Relaxed point defects in Sc5SiS4 (I4/m)

Each is one defect in a periodic cell, named by the atoms that it adds and removes. Nearby atoms may have rearranged, and its site needn't be the most stable one. Unless it was free, the lattice is the bulk crystal's, which may come from another functional.

One interstitial S atom (S33Sc40Si8), relaxed in r2SCAN with the lattice free:
81
Lattice="-8.3744 8.3983 -0.0224 8.3691 0.0231 -10.562 16.7094 -16.7789 -21.1098" pbc="T T T"
Sc 17.524 -10.89 -29.085
Si 16.706 -8.411 -29.077
S 21.711 -15.136 -29.042
Sc 20.865 -12.585 -29.038
S 17.542 -10.917 -26.462
S 14.162 -9.207 -26.461
Sc 18.396 -13.405 -26.432
Si 20.881 -12.595 -26.411
Sc 16.704 -8.385 -26.445
Sc 13.304 -6.68 -26.448
S 15.181 -11.51 -23.961
S 18.323 -13.422 -23.783
Sc 17.588 -10.825 -23.823
Sc 14.213 -9.159 -23.822
Si 16.699 -8.367 -23.8
Sc 10.79 -7.549 -23.814
S 13.332 -6.712 -23.81
Sc 12.516 -4.208 -23.797
S 14.172 -9.207 -21.167
Sc 16.708 -8.389 -21.153
S 10.866 -7.56 -21.16
Sc 13.332 -6.67 -21.156
S 9.17 -2.523 -21.169
Sc 15.027 -11.684 -21.092
Sc 11.677 -10.079 -21.147
Sc 10.106 -4.991 -21.141
S 16.118 -14.35 -20.993
S 11.693 -10.068 -18.514
Sc 14.229 -9.229 -18.522
Sc 10.827 -7.595 -18.521
S 13.357 -6.738 -18.534
Sc 7.555 -5.939 -18.488
S 10.019 -5.035 -18.504
Sc 12.528 -4.183 -18.535
S 6.682 -3.385 -18.518
Sc 9.188 -2.489 -18.51
Si 8.332 -0.007 -18.529
Sc 4.939 1.696 -15.952
Sc 11.709 -10.136 -15.894
S 10.845 -7.58 -15.902
S 7.5 -5.889 -15.869
Sc 10.036 -5.016 -15.885
Si 12.527 -4.19 -15.893
Sc 6.632 -3.418 -15.894
S 9.165 -2.536 -15.882
S 5.823 -0.88 -15.925
Sc 8.341 -0.016 -15.889
S 4.906 1.301 -13.458
S 3.331 -1.713 -13.261
Sc 5.896 -0.966 -13.268
Sc 2.421 0.775 -13.286
Sc 3.926 4.392 -13.327
Sc 7.507 -5.914 -13.233
S 9.967 -5.055 -13.233
S 6.689 -3.427 -13.249
Sc 9.14 -2.495 -13.245
Si 8.336 0.003 -13.237
S 7.496 -5.892 -10.582
Si 4.187 -4.209 -10.603
Sc 6.657 -3.401 -10.587
Sc 3.338 -1.744 -10.603
S 5.829 -0.867 -10.596
Sc 8.386 -0.046 -10.586
S 2.454 0.796 -10.609
Sc 1.618 3.372 -10.588
S 0.8 5.852 -10.618
Sc 4.865 1.552 -10.487
Si 4.029 4.258 -10.503
S 3.338 -1.677 -7.971
Sc 5.885 -0.858 -7.951
Sc -0.852 2.459 -7.97
S -1.669 5.008 -7.987
Sc 2.44 0.789 -7.936
S 1.625 3.334 -7.95
Sc -1.728 5.019 -5.377
Sc 3.339 -1.704 -5.35
S 2.49 0.823 -5.314
S -0.873 2.513 -5.302
S -5.079 6.795 -2.707
Sc -0.902 2.453 -2.626
S -2.804 3.384 -1.284
